Relaxed structures from a DFT study of interstitial H in amorphous In-Ga-Zn oxide (In:Ga:Zn = 5:1:6)

They can include metastable forms and reference structures, such as a clean host or a free molecule. Learned potentials proposed many of the starting structures, and made any amorphous part.

A periodic cell (Ga6HIn30O90Zn36, charge +1), relaxed in HSE06:
163
Lattice="12.7547 0 0 0 12.7547 0 0 0 12.7547" pbc="T T T"
In 7.639 11.427 0.009
Zn 12.557 8.423 0.072
O 7.356 0.73 0.158
In 8.794 2.321 0.187
O 2.025 1.04 0.256
Zn 4.756 10.137 0.361
O 0.908 4.287 0.488
Zn 10.321 6.06 0.464
O 6.919 3.286 0.698
In 11.788 3.371 0.749
Zn 9.808 9.473 0.705
H 12.013 10.929 0.825
O 3.216 11.374 1.057
O 12.554 11.575 1.363
Zn 3.096 4.685 1.462
In 6.457 5.164 1.454
O 6.929 7.293 1.475
O 9.095 11.17 1.573
O 4.699 1.239 1.684
O 9.95 7.699 1.659
O 3.567 8.574 1.651
O 6.206 9.994 1.693
Zn 0.541 5.718 1.809
O 0.349 7.691 1.766
In 10.461 0.271 1.978
O 12.119 1.798 1.976
In 6.738 1.145 2.071
In 1.34 1.441 2.163
O 11.492 5.071 2.164
O 8.913 1.753 2.294
O 4.772 4.859 2.622
In 5.361 8.345 2.648
O 2.415 3.041 2.746
O 8.129 5.047 2.744
O 2.162 5.795 2.845
Ga 2.942 11.112 2.824
Zn 7.707 10.478 2.881
In 8.415 7.08 3.076
In 11.521 7.823 3.145
In 2.039 7.906 3.111
In 4.413 2.725 3.35
O 1.642 9.97 3.427
O 7.064 12.273 3.438
O 1.81 12.618 3.482
O 6.442 2.536 3.603
In 12.675 11.196 3.554
O 11.167 9.743 3.665
In 8.369 3.234 3.755
O 11.154 12.588 3.802
Ga 11.245 4.86 4.023
O 6.301 6.995 4.047
O 4.3 10.781 3.963
Zn 1.781 4.26 4.16
O 8.158 8.971 4.174
O 10.263 6.517 4.279
O 3.755 7.848 4.359
Zn 5.405 12.288 4.51
O 10.211 3.516 4.578
In 4.563 5.865 4.623
O 0.376 7.646 4.58
O 4.176 1.095 4.715
Zn 8.232 0.109 4.812
O 0.114 4.757 4.885
O 3.599 4.087 5.006
Zn 9.729 9.896 5.013
Ga 2.523 0.427 5.164
O 8.301 1.847 5.572
In 3.492 9.659 5.586
Zn 12.693 9.231 5.66
O 12.691 11.221 5.749
Zn 11.079 12.352 5.719
In 6.704 7.937 5.85
O 9.212 11.591 5.879
O 1.747 1.856 5.974
Zn 0.459 6.322 6.052
Zn 10.07 2.423 6.22
Zn 10.089 7.09 6.181
O 5.491 9.513 6.222
O 10.818 8.907 6.348
O 2.967 11.781 6.333
O 6.265 12.547 6.283
Zn 3.384 2.837 6.496
O 1.727 9.247 6.617
O 5.11 6.464 6.675
O 8.218 6.899 6.825
O 11.225 1.075 6.906
In 6.66 1.809 6.947
O 6.517 3.85 6.919
O 11.547 6.247 7.099
Zn 0.298 1.807 7.258
Zn 8.138 4.864 7.257
Zn 1.239 11.244 7.31
Zn 7.834 11.741 7.311
Zn 4.515 12.469 7.315
O 9.713 3.854 7.463
O 1.743 6.543 7.608
Zn 3.593 7.168 7.738
O 4.604 1.616 7.766
Ga 11.236 4.694 7.928
O 0.004 3.615 8.14
O 3.429 3.931 8.098
Zn 5.724 9.847 8.117
Zn 10.882 9.058 8.219
O 0.582 0.111 8.296
In 5.435 4.96 8.309
Zn 1.157 8.366 8.315
O 7.608 10.142 8.297
Zn 1.743 4.787 8.54
O 7.441 0.646 8.56
O 4.054 8.879 8.62
Zn 11.365 12.609 8.555
Zn 8.029 7.227 8.893
O 4.836 11.451 8.954
O 7.578 5.347 9.131
O 1.387 10.28 9.148
O 10.77 10.801 9.213
Ga 3.972 2.454 9.325
O 9.641 8.137 9.444
O 12.331 8.294 9.434
O 4.308 6.322 9.496
O 10.649 1.119 9.842
O 10.893 5.008 9.787
Zn 1.566 0.222 9.925
Zn 8.772 1.038 9.917
O 2.375 1.976 10.036
In 3.28 10.33 10.015
Zn 12.356 3.636 10.109
O 5.094 3.779 10.082
Zn 5.038 7.997 10.139
In 8.721 9.957 10.067
O 6.908 8.188 10.186
In 6.173 12.458 10.159
Zn 11.039 7.013 10.336
O 1.36 4.579 10.449
In 12.413 10.171 10.497
In 8.96 4.623 10.611
O 8.137 11.911 10.711
O 5.007 1.297 10.884
O 8.106 2.723 10.888
O 2.832 12.024 11.123
O 0.024 12.243 11.165
In 4.099 5.399 11.346
Ga 11.539 0.833 11.401
O 4.175 9.104 11.506
O 12.495 2.43 11.599
In 6.048 2.908 11.68
In 1.898 2.894 11.849
Zn 0.876 5.837 11.801
O 9.023 6.352 11.754
O 1.288 9.541 12.041
O 11.937 6.694 12.073
In 7.351 7.507 12.137
O 8.309 9.467 12.141
O 5.6 11.591 12.075
O 5.967 5.798 12.201
O 2.62 6.433 12.385
O 11.359 9.854 12.374
O 3.728 3.721 12.568
O 10.043 4.001 12.636
Zn 2.751 8.311 12.625
In 4.111 0.336 12.654
O 10.319 0.836 12.741
In 1.415 11.589 12.673

A periodic cell (Ga6HIn30O90Zn36, charge -1), relaxed in r2SCAN:
163
Lattice="12.7547 0 0 0 12.7547 0 0 0 12.7547" pbc="T T T"
In 7.558 11.376 0.043
Zn 12.512 8.354 0.125
In 1.271 11.575 0.06
O 7.28 0.694 0.153
In 8.773 2.253 0.165
O 1.994 1.071 0.295
Zn 10.328 6.142 0.448
Zn 4.682 10.115 0.405
O 6.942 3.262 0.726
In 11.759 3.467 0.706
O 0.968 4.309 0.659
Zn 9.837 9.534 0.675
O 3.165 11.382 1.116
Zn 3.149 4.97 1.353
In 6.49 5.171 1.427
O 6.91 7.331 1.464
O 9.129 11.181 1.544
O 9.95 7.79 1.637
O 3.633 8.627 1.629
O 4.697 1.199 1.669
O 6.241 10.091 1.677
O 12.696 12.095 1.651
O 0.384 7.507 1.766
In 10.57 0.255 1.913
O 11.25 5.16 1.949
In 6.738 1.083 2.111
O 11.933 1.988 2.089
In 1.122 1.324 2.187
O 8.9 1.71 2.295
Zn 0.616 5.422 2.331
O 4.776 4.764 2.498
O 8.157 5.041 2.73
In 5.393 8.468 2.731
Zn 7.786 10.487 2.89
Ga 2.911 11.172 2.904
O 2.228 2.839 3.006
O 2.445 5.889 2.97
In 8.394 7.111 3.041
In 11.551 7.816 3.111
In 2.048 7.958 3.084
In 4.327 2.675 3.266
O 1.584 9.986 3.375
O 7.182 12.256 3.506
O 6.382 2.485 3.624
In 12.618 11.254 3.603
O 1.806 12.614 3.634
O 11.178 9.741 3.665
In 8.28 3.192 3.761
Ga 10.982 4.856 3.794
O 10.774 12.57 3.915
O 6.23 6.946 4.005
O 4.328 10.776 3.977
O 0.02 4.77 4.119
O 8.144 8.973 4.133
O 10.202 6.564 4.209
In 4.314 5.848 4.401
O 3.766 7.95 4.376
Zn 8.769 0.06 4.512
Zn 5.512 12.256 4.544
Zn 1.686 3.764 4.648
O 0.399 7.601 4.592
O 4.256 1.054 4.744
O 10.05 3.627 4.684
O 3.798 3.945 4.978
Zn 9.718 9.822 5.014
Ga 2.583 0.493 5.209
O 8.362 1.692 5.512
Zn 12.727 9.16 5.68
In 3.531 9.681 5.658
Zn 0.561 6.054 5.812
O 12.669 11.187 5.768
In 6.593 7.749 5.886
O 9.245 11.492 5.937
Zn 11.074 12.261 5.873
O 1.779 1.972 5.98
H 1.647 4.823 6.055
Zn 10.048 2.378 6.231
Zn 10.121 6.999 6.152
O 5.545 9.47 6.24
O 10.835 8.817 6.322
O 2.942 11.816 6.386
O 6.193 12.448 6.359
Zn 3.575 2.86 6.534
O 1.725 9.298 6.638
O 5.058 6.394 6.664
In 6.691 1.716 6.849
O 11.612 5.989 6.81
O 8.242 6.813 6.802
O 11.3 1.099 6.893
O 6.582 3.77 6.915
Zn 7.825 11.71 7.24
Zn 0.37 1.821 7.348
Zn 8.193 4.79 7.263
Zn 1.244 11.23 7.335
Zn 4.49 12.454 7.372
O 9.722 3.724 7.581
O 4.613 1.604 7.792
O 1.772 6.626 7.803
Zn 3.607 7.151 7.757
Ga 11.263 4.622 7.916
Zn 5.757 9.836 8.138
O 0.056 3.593 8.221
O 3.441 3.922 8.152
Zn 10.867 9.078 8.178
O 0.609 0.104 8.326
In 5.468 4.913 8.286
O 7.614 10.171 8.333
Zn 1.181 8.367 8.353
O 7.464 0.618 8.536
Zn 1.764 4.829 8.56
O 4.074 8.895 8.612
Zn 11.372 12.623 8.555
Zn 8.044 7.198 8.878
O 4.827 11.442 8.995
O 7.604 5.321 9.121
O 1.391 10.269 9.186
O 10.777 10.826 9.157
Ga 3.971 2.425 9.367
O 9.636 8.137 9.402
O 12.294 8.302 9.375
O 4.378 6.321 9.49
O 10.923 5.06 9.743
O 10.661 1.163 9.806
Zn 8.778 1.045 9.887
Zn 1.555 0.204 9.994
O 2.351 1.967 10.068
O 5.13 3.749 10.086
Zn 5.052 8.006 10.142
In 8.754 9.969 10.085
In 3.295 10.335 10.053
Zn 12.406 3.76 10.182
O 6.922 8.176 10.152
In 6.206 12.46 10.157
Zn 11.038 7.057 10.353
In 12.406 10.153 10.487
O 1.442 4.627 10.55
In 8.983 4.572 10.608
O 8.162 11.923 10.749
O 4.959 1.259 10.876
O 8.043 2.665 10.861
O 2.74 11.974 11.209
O 12.736 12.236 11.202
In 4.124 5.364 11.296
Ga 11.54 0.88 11.374
O 4.136 9.046 11.519
O 12.514 2.473 11.621
In 6.001 2.856 11.739
O 9.049 6.354 11.742
In 1.927 2.895 11.926
Zn 0.918 5.819 12.009
O 11.957 6.634 12.034
O 5.529 11.528 12.042
In 7.356 7.505 12.121
O 8.277 9.46 12.143
O 11.232 9.576 12.124
O 6.001 5.782 12.17
O 1.236 9.518 12.176
O 10.012 3.893 12.455
O 2.728 6.373 12.534
O 3.791 3.704 12.573
In 4.043 0.288 12.659
O 10.299 0.786 12.681
Zn 2.716 8.289 12.661

A periodic cell (Ga6HIn30O90Zn36, charge -1), relaxed in HSE06:
163
Lattice="12.7547 0 0 0 12.7547 0 0 0 12.7547" pbc="T T T"
In 7.582 11.406 0.022
O 7.297 0.723 0.145
Zn 12.529 8.363 0.119
In 1.28 11.565 0.06
In 8.791 2.265 0.169
O 2.001 1.073 0.29
Zn 10.358 6.169 0.443
Zn 4.691 10.138 0.419
O 6.969 3.305 0.673
In 11.772 3.462 0.704
O 0.959 4.311 0.658
Zn 9.843 9.548 0.662
O 3.165 11.39 1.128
Zn 3.132 4.962 1.338
In 6.488 5.173 1.429
O 6.927 7.328 1.479
O 9.114 11.194 1.524
O 4.72 1.218 1.633
O 9.963 7.803 1.638
O 12.711 12.091 1.648
O 3.623 8.612 1.656
O 6.216 10.064 1.699
O 0.369 7.51 1.777
In 10.579 0.274 1.91
O 11.241 5.144 1.937
In 6.743 1.081 2.097
O 11.957 1.978 2.068
In 1.137 1.313 2.173
O 8.901 1.72 2.284
Zn 0.601 5.436 2.324
O 4.767 4.769 2.478
In 5.391 8.435 2.716
O 8.132 5.058 2.752
Zn 7.77 10.486 2.864
Ga 2.901 11.167 2.91
O 2.241 2.82 2.993
O 2.436 5.894 2.957
In 8.404 7.121 3.032
In 11.546 7.831 3.115
In 2.035 7.959 3.088
In 4.333 2.673 3.251
O 1.571 9.986 3.363
O 7.169 12.264 3.487
O 6.388 2.507 3.565
In 12.619 11.259 3.592
O 1.804 12.617 3.631
In 8.275 3.196 3.741
O 11.198 9.745 3.68
Ga 10.973 4.856 3.777
O 10.761 12.565 3.89
O 6.189 6.947 4.014
O 4.3 10.781 4
O 0.008 4.762 4.11
O 8.163 8.973 4.091
O 10.208 6.564 4.195
In 4.273 5.841 4.358
O 3.729 7.929 4.393
Zn 8.745 0.066 4.511
Zn 5.508 12.255 4.544
O 10.048 3.611 4.642
Zn 1.683 3.752 4.627
O 0.388 7.607 4.583
O 4.259 1.055 4.711
O 3.812 3.947 4.961
Zn 9.712 9.818 5.01
Ga 2.593 0.504 5.195
O 8.337 1.703 5.507
In 3.52 9.668 5.648
Zn 12.716 9.172 5.666
O 12.666 11.198 5.749
Zn 0.528 6.038 5.777
Zn 11.069 12.269 5.842
In 6.538 7.683 5.91
O 9.236 11.497 5.924
O 1.788 1.981 5.969
H 1.684 4.861 6.031
Zn 10.111 7.002 6.142
Zn 10.038 2.379 6.21
O 10.823 8.818 6.329
O 5.515 9.414 6.256
O 2.941 11.835 6.378
O 6.188 12.453 6.362
Zn 3.565 2.898 6.542
O 1.722 9.314 6.636
O 5.061 6.361 6.716
O 11.602 5.989 6.806
O 8.224 6.81 6.805
O 11.292 1.094 6.88
In 6.695 1.707 6.875
O 6.58 3.748 6.966
Zn 7.822 11.702 7.237
Zn 0.365 1.817 7.329
Zn 8.186 4.782 7.287
Zn 1.249 11.241 7.323
Zn 4.482 12.467 7.375
O 9.733 3.732 7.548
O 4.61 1.615 7.79
Zn 3.624 7.129 7.812
Ga 11.264 4.623 7.911
O 1.791 6.632 7.865
Zn 5.732 9.835 8.136
O 0.046 3.59 8.211
O 3.451 3.925 8.179
Zn 10.854 9.097 8.184
O 0.614 0.111 8.326
In 5.479 4.899 8.324
Zn 1.192 8.379 8.357
O 7.586 10.188 8.359
O 7.457 0.612 8.546
Zn 1.763 4.832 8.583
Zn 11.384 12.634 8.56
O 4.075 8.881 8.665
Zn 8.046 7.19 8.897
O 4.808 11.441 8.998
O 7.622 5.313 9.145
O 1.396 10.282 9.2
O 10.776 10.835 9.165
Ga 3.981 2.424 9.373
O 9.633 8.144 9.413
O 12.294 8.328 9.366
O 4.414 6.301 9.536
O 10.914 5.057 9.734
O 10.664 1.149 9.822
Zn 8.778 1.037 9.894
Zn 1.557 0.202 10.002
O 2.375 1.954 10.085
O 5.149 3.728 10.111
In 8.729 9.954 10.087
In 3.289 10.328 10.069
In 6.199 12.433 10.147
Zn 12.387 3.734 10.173
Zn 5.059 8.002 10.184
O 6.932 8.17 10.177
Zn 11.071 7.058 10.324
In 12.4 10.163 10.484
O 1.403 4.597 10.553
In 8.995 4.576 10.629
O 8.149 11.913 10.741
O 4.976 1.238 10.872
O 8.073 2.667 10.858
O 2.749 11.966 11.221
O 12.743 12.231 11.211
In 4.16 5.348 11.329
Ga 11.544 0.87 11.386
O 4.148 9.073 11.54
O 12.517 2.458 11.624
In 6.05 2.795 11.718
O 9.033 6.331 11.776
In 1.921 2.893 11.918
Zn 0.927 5.809 11.998
O 11.971 6.652 12.019
In 7.373 7.511 12.141
O 8.274 9.472 12.142
O 11.257 9.601 12.134
O 5.553 11.55 12.062
O 5.984 5.845 12.209
O 1.252 9.52 12.182
O 10.043 3.868 12.437
O 2.731 6.374 12.511
O 3.762 3.704 12.568
In 4.039 0.289 12.656
O 10.3 0.782 12.688
Zn 2.742 8.287 12.672

A periodic cell (Ga6HIn30O90Zn36, charge -1), relaxed in r2SCAN:
163
Lattice="12.7547 0 0 0 12.7547 0 0 0 12.7547" pbc="T T T"
O 10.372 0.886 0.04
In 7.649 11.426 0.043
In 1.311 11.612 0.041
Zn 12.5 8.399 0.09
O 7.364 0.738 0.172
In 8.817 2.331 0.236
O 2.027 1.075 0.28
Zn 10.301 6.07 0.434
Zn 4.743 10.14 0.398
O 0.982 4.327 0.537
O 6.917 3.259 0.738
Zn 9.823 9.479 0.687
In 11.822 3.451 0.81
O 3.195 11.368 1.12
Zn 3.074 4.588 1.5
In 6.448 5.146 1.46
O 6.927 7.278 1.459
O 9.989 7.685 1.625
O 9.148 11.133 1.581
O 4.701 1.207 1.71
O 0.428 7.687 1.738
O 3.606 8.569 1.651
O 6.223 10.022 1.711
O 0.012 12.116 1.671
Zn 0.622 5.717 1.885
In 10.621 0.298 2.003
In 6.75 1.149 2.103
In 1.213 1.301 2.194
O 12.043 2.011 2.217
O 11.55 5.142 2.244
O 8.946 1.733 2.351
O 4.753 4.799 2.604
O 8.184 4.999 2.681
In 5.408 8.36 2.68
O 2.368 2.941 2.76
O 2.236 5.784 2.929
Zn 7.751 10.481 2.914
Ga 2.963 11.165 2.916
In 8.445 7.019 3.038
In 11.573 7.755 3.107
In 2.08 7.943 3.134
In 4.392 2.654 3.366
O 7.138 12.281 3.435
O 1.65 10 3.492
O 6.44 2.574 3.617
O 11.281 9.702 3.646
In 12.66 11.301 3.644
O 1.889 12.64 3.652
In 8.386 3.224 3.823
O 6.284 6.896 4.024
O 4.348 10.807 4.035
O 10.869 12.575 3.972
Ga 11.249 4.834 4.089
O 8.13 8.86 4.085
Zn 1.761 4.148 4.18
O 10.277 6.533 4.283
O 3.79 7.882 4.393
Zn 8.689 0.089 4.5
In 4.496 5.835 4.573
O 0.412 7.596 4.582
Zn 5.583 12.234 4.619
O 4.314 1.066 4.806
O 10.12 3.655 4.799
O 0.137 4.709 4.922
Zn 9.753 9.697 4.875
O 3.59 4.036 5.012
Ga 2.649 0.443 5.269
O 8.366 1.737 5.488
Zn 12.707 9.207 5.621
O 9.011 11.273 5.58
In 3.537 9.675 5.668
In 6.693 7.837 5.839
O 12.604 11.236 5.814
Zn 10.858 12.081 5.94
O 1.846 1.865 6.059
Zn 0.479 6.281 6.064
H 11.735 1.773 6.162
Zn 10.09 7.039 6.189
O 5.559 9.473 6.248
O 10.856 8.846 6.328
Zn 10.107 2.163 6.364
O 6.297 12.462 6.422
Zn 3.467 2.849 6.547
O 2.978 11.772 6.456
O 1.699 9.276 6.61
O 5.1 6.421 6.659
O 8.235 6.811 6.815
In 6.702 1.743 6.869
O 6.556 3.807 6.866
O 11.528 6.132 7.062
Zn 0.279 1.864 7.197
O 9.91 0.261 7.344
Zn 8.213 4.739 7.252
Zn 1.19 11.292 7.332
Zn 8.164 11.861 7.287
Zn 4.569 12.46 7.399
O 9.717 3.635 7.621
O 1.766 6.53 7.59
Zn 3.619 7.169 7.74
O 4.604 1.619 7.78
Ga 11.226 4.595 7.934
O 3.455 3.951 8.136
Zn 5.846 9.926 8.108
O 0.052 3.611 8.196
Zn 10.913 9.01 8.2
O 0.419 0.176 8.281
In 5.474 4.929 8.293
Zn 1.182 8.373 8.275
O 7.689 10.322 8.362
Zn 1.76 4.783 8.553
O 4.059 8.925 8.564
O 7.34 0.836 8.694
Zn 11.245 12.554 8.661
Zn 8.045 7.191 8.871
O 4.881 11.446 9.03
O 7.595 5.308 9.095
O 1.388 10.346 9.144
O 10.795 10.709 9.261
Ga 3.991 2.417 9.361
O 9.658 8.094 9.402
O 12.389 8.24 9.397
O 4.344 6.342 9.475
Zn 8.847 1.152 9.784
O 10.921 5.004 9.793
Zn 1.49 0.205 9.922
O 10.718 1.264 9.886
O 2.35 1.948 10.015
In 3.304 10.376 10.021
O 5.11 3.775 10.092
Zn 5.034 8.044 10.097
O 6.91 8.18 10.118
In 8.811 9.974 10.104
Zn 12.378 3.647 10.154
In 6.264 12.485 10.19
Zn 11.043 7.026 10.358
O 1.413 4.58 10.478
In 12.451 10.127 10.504
In 8.98 4.617 10.603
O 8.236 11.945 10.768
O 4.974 1.29 10.906
O 8.137 2.741 10.94
O 2.748 12.016 11.174
O 12.737 12.24 11.204
In 4.102 5.406 11.328
Ga 11.561 0.884 11.439
O 4.169 9.109 11.507
O 12.528 2.476 11.68
In 6.06 2.891 11.699
O 9.03 6.381 11.707
Zn 0.902 5.844 11.827
In 1.935 2.879 11.865
O 11.943 6.631 12.077
In 7.324 7.506 12.104
O 1.231 9.568 12.13
O 11.194 9.57 12.106
O 5.595 11.583 12.094
O 5.996 5.76 12.174
O 8.262 9.448 12.154
O 2.636 6.482 12.351
O 3.763 3.721 12.578
Zn 2.728 8.351 12.642
In 4.077 0.312 12.669
O 10.058 4.051 12.687

A periodic cell (Ga6HIn30O90Zn36, charge -1), relaxed in HSE06:
163
Lattice="12.7547 0 0 0 12.7547 0 0 0 12.7547" pbc="T T T"
In 7.706 11.476 0.02
In 1.346 11.599 0.022
O 7.394 0.784 0.148
O 10.378 0.868 0.086
Zn 12.505 8.405 0.089
In 8.849 2.358 0.237
O 2.062 1.086 0.264
Zn 10.318 6.087 0.429
Zn 4.785 10.165 0.38
O 0.982 4.348 0.518
O 6.944 3.307 0.683
Zn 9.821 9.489 0.688
In 11.847 3.466 0.796
O 3.23 11.358 1.11
Zn 3.056 4.541 1.522
In 6.435 5.152 1.456
O 6.939 7.27 1.468
O 9.986 7.692 1.636
O 9.097 11.121 1.586
O 0.105 12.116 1.638
O 4.726 1.234 1.674
O 3.563 8.5 1.674
O 6.17 9.962 1.741
O 0.4 7.69 1.754
Zn 0.606 5.731 1.866
In 10.62 0.397 2.082
In 6.76 1.162 2.069
In 1.226 1.261 2.171
O 12.085 2.035 2.185
O 11.542 5.136 2.23
O 8.94 1.774 2.33
O 4.752 4.792 2.607
O 8.136 5.015 2.717
In 5.37 8.299 2.652
O 2.37 2.905 2.762
O 2.213 5.761 2.921
Zn 7.701 10.465 2.888
Ga 2.956 11.133 2.895
In 8.442 7.028 3.031
In 11.559 7.766 3.122
In 2.057 7.912 3.15
In 4.396 2.652 3.355
O 7.022 12.268 3.388
O 1.646 9.974 3.456
O 6.443 2.561 3.579
O 11.282 9.705 3.644
In 12.708 11.269 3.608
O 1.924 12.623 3.636
In 8.371 3.231 3.81
O 11.136 12.612 3.932
O 6.244 6.902 4.023
O 4.307 10.774 4.047
Ga 11.249 4.829 4.071
O 8.126 8.85 4.094
Zn 1.754 4.126 4.171
O 10.274 6.522 4.274
O 3.749 7.848 4.419
In 4.481 5.828 4.584
O 0.393 7.604 4.591
Zn 5.46 12.254 4.577
O 10.129 3.619 4.736
Zn 8.192 0.075 4.796
O 4.278 1.091 4.801
O 0.131 4.714 4.909
Zn 9.746 9.72 4.865
O 3.592 4.032 5.005
Ga 2.625 0.435 5.264
O 8.309 1.815 5.544
Zn 12.687 9.225 5.621
O 9.032 11.319 5.554
In 3.532 9.65 5.67
In 6.674 7.817 5.828
O 12.612 11.221 5.817
Zn 10.874 12.185 5.821
H 11.733 1.751 6.132
O 1.848 1.86 6.062
Zn 0.468 6.28 6.065
Zn 10.082 7.044 6.178
Zn 10.105 2.196 6.338
O 10.825 8.853 6.33
O 5.545 9.44 6.271
O 6.35 12.52 6.343
O 3 11.777 6.449
Zn 3.472 2.843 6.544
O 1.712 9.266 6.608
O 5.099 6.404 6.663
O 8.218 6.827 6.817
O 6.542 3.818 6.925
In 6.7 1.773 6.971
O 11.521 6.146 7.069
Zn 0.277 1.859 7.188
O 9.947 0.262 7.325
Zn 8.2 4.763 7.273
Zn 1.19 11.29 7.319
Zn 8.281 11.841 7.372
Zn 4.612 12.453 7.364
O 9.723 3.672 7.579
O 1.769 6.52 7.602
O 4.624 1.607 7.795
Zn 3.627 7.149 7.755
Ga 11.228 4.609 7.933
O 3.464 3.93 8.147
Zn 5.863 9.9 8.12
O 0.032 3.603 8.185
Zn 10.904 9.021 8.202
O 0.432 0.179 8.282
In 5.47 4.931 8.323
Zn 1.199 8.374 8.278
O 7.707 10.322 8.393
Zn 1.76 4.767 8.56
O 4.063 8.905 8.596
O 7.361 0.801 8.716
Zn 11.263 12.556 8.659
Zn 8.039 7.202 8.886
O 4.9 11.437 9.007
O 7.606 5.316 9.12
O 1.399 10.349 9.15
O 10.794 10.71 9.277
Ga 4 2.416 9.367
O 9.659 8.094 9.417
O 12.392 8.262 9.385
O 4.355 6.318 9.491
Zn 8.855 1.125 9.845
O 10.913 4.997 9.79
Zn 1.496 0.206 9.927
O 10.728 1.223 9.928
O 2.376 1.936 10.034
In 3.311 10.377 10.004
Zn 12.356 3.606 10.144
O 5.127 3.759 10.113
Zn 5.018 8.026 10.133
O 6.896 8.176 10.133
In 8.835 9.965 10.124
In 6.263 12.455 10.188
Zn 11.076 7.029 10.333
O 1.37 4.541 10.464
In 12.455 10.129 10.507
In 8.988 4.637 10.613
O 8.246 11.946 10.759
O 5.001 1.272 10.9
O 8.175 2.752 10.932
O 2.777 12.006 11.168
O 0.001 12.23 11.206
In 4.117 5.398 11.352
Ga 11.571 0.855 11.484
O 4.181 9.15 11.513
O 12.529 2.455 11.69
In 6.115 2.839 11.67
O 9 6.363 11.743
Zn 0.904 5.842 11.788
In 1.929 2.882 11.858
O 11.947 6.644 12.063
In 7.327 7.519 12.116
O 8.256 9.465 12.146
O 1.228 9.57 12.123
O 11.195 9.579 12.107
O 5.649 11.617 12.113
O 5.958 5.836 12.208
O 2.623 6.53 12.226
O 3.729 3.739 12.577
Zn 2.744 8.367 12.64
In 4.083 0.319 12.662
O 10.087 4.048 12.676

A periodic cell (Ga6HIn30O90Zn36, charge -1), relaxed in r2SCAN:
163
Lattice="12.7547 0 0 0 12.7547 0 0 0 12.7547" pbc="T T T"
In 7.507 11.313 0.031
Zn 12.449 8.419 0.059
In 1.272 11.701 0.052
O 7.445 0.632 0.218
In 8.846 2.31 0.232
O 1.984 1.09 0.309
Zn 4.648 10.158 0.377
O 1.005 4.386 0.533
Zn 10.379 5.975 0.476
Zn 9.755 9.344 0.583
O 6.949 3.205 0.783
In 11.872 3.256 0.936
O 3.166 11.407 1.073
O 6.897 7.265 1.426
Zn 3.003 4.5 1.55
In 6.454 5.118 1.491
O 9.096 11.005 1.511
O 9.945 7.667 1.632
O 3.613 8.653 1.565
O 6.229 10.058 1.64
O 12.597 12.216 1.64
O 4.726 1.158 1.736
O 0.359 7.693 1.717
In 10.365 12.699 1.834
Zn 0.665 5.675 2.039
In 6.77 1.109 2.099
In 0.937 1.469 2.187
O 11.551 5.176 2.207
O 8.976 1.671 2.321
O 4.755 4.718 2.578
In 5.372 8.393 2.631
O 8.168 5.017 2.743
O 2.362 2.94 2.756
O 2.382 5.948 2.859
Zn 7.711 10.448 2.909
Ga 2.965 11.258 2.871
In 2.042 8.041 3.033
In 8.395 7.065 3.059
In 11.522 7.846 3.103
In 4.379 2.642 3.358
O 1.634 10.074 3.389
O 7.206 12.249 3.494
O 1.898 12.693 3.549
In 12.673 11.371 3.586
O 6.453 2.496 3.65
O 11.232 9.802 3.657
In 8.394 3.187 3.758
O 10.702 12.584 3.857
H 11.898 2.189 4.039
O 6.206 6.933 3.962
O 4.357 10.827 3.964
O 0.066 1.903 4.102
Ga 11.26 4.92 4.052
O 8.177 8.947 4.115
O 10.244 6.544 4.289
O 3.746 7.961 4.335
In 4.199 5.84 4.384
Zn 8.74 0.108 4.538
Zn 1.47 3.417 4.523
O 10.311 3.455 4.498
O 0.387 7.683 4.532
Zn 5.543 12.278 4.552
O 4.274 1.085 4.83
O 0.167 4.811 4.841
O 3.525 3.986 4.995
Zn 9.724 9.893 4.97
Ga 2.57 0.476 5.2
O 8.403 1.767 5.527
Zn 12.685 9.266 5.591
In 3.511 9.712 5.604
O 12.701 11.287 5.728
In 6.529 7.753 5.839
Zn 11.074 12.322 5.819
O 9.245 11.534 5.941
Zn 0.524 6.345 5.986
O 1.881 1.939 6.086
Zn 10.122 2.43 6.203
Zn 10.057 7.11 6.184
O 5.518 9.482 6.233
O 10.825 8.918 6.302
O 2.959 11.803 6.378
O 6.243 12.477 6.359
Zn 3.622 2.841 6.53
O 5.005 6.391 6.612
O 1.689 9.293 6.59
O 8.18 6.865 6.793
O 11.27 1.103 6.922
In 6.735 1.744 6.877
O 6.555 3.799 6.906
O 11.573 6.282 7.028
Zn 8.154 4.835 7.245
Zn 0.344 1.83 7.285
Zn 1.24 11.258 7.323
Zn 7.843 11.704 7.273
Zn 4.517 12.478 7.344
O 9.768 3.887 7.393
O 1.743 6.548 7.57
Zn 3.583 7.18 7.715
O 4.675 1.612 7.82
Ga 11.281 4.743 7.898
O 0.045 3.653 8.124
O 3.459 3.931 8.121
Zn 5.753 9.831 8.133
Zn 10.902 9.041 8.173
O 0.586 0.123 8.313
In 5.442 4.951 8.281
Zn 1.149 8.364 8.265
O 7.61 10.165 8.368
Zn 1.783 4.798 8.534
O 7.484 0.642 8.567
O 4.025 8.913 8.57
Zn 11.352 12.631 8.554
Zn 8.009 7.223 8.854
O 4.852 11.46 8.972
O 7.614 5.319 9.114
O 1.389 10.281 9.136
O 10.786 10.819 9.139
Ga 4.007 2.445 9.37
O 9.627 8.132 9.382
O 12.334 8.285 9.378
O 4.288 6.327 9.458
O 10.913 5.045 9.749
O 10.637 1.163 9.818
Zn 1.552 0.242 9.957
Zn 8.767 1.024 9.963
O 2.381 1.984 10.037
In 3.285 10.404 10.007
Zn 12.388 3.736 10.121
O 5.112 3.806 10.075
Zn 4.951 8.014 10.127
O 6.827 8.077 10.134
In 8.824 9.993 10.086
In 6.197 12.494 10.168
Zn 10.998 7.084 10.382
O 1.42 4.618 10.459
In 12.43 10.177 10.464
In 9.006 4.599 10.614
O 8.159 11.912 10.759
O 5.026 1.337 10.92
O 8.117 2.714 10.941
O 2.751 12.04 11.173
O 12.728 12.249 11.179
In 4.047 5.404 11.328
Ga 11.559 0.906 11.364
O 12.529 2.479 11.545
O 4.116 9.135 11.476
In 6.03 3.018 11.735
O 9.06 6.342 11.749
In 1.894 2.897 11.88
Zn 0.873 5.848 11.861
O 11.108 9.549 11.992
O 5.514 11.589 12.047
O 11.918 6.659 12.054
In 7.311 7.411 12.073
O 8.201 9.398 12.09
O 6.007 5.608 12.171
O 2.611 6.566 12.243
O 1.151 9.645 12.163
O 3.762 3.702 12.567
Zn 2.644 8.407 12.589
In 4.045 0.368 12.672
O 10.376 0.84 12.733
O 10.141 3.983 12.679
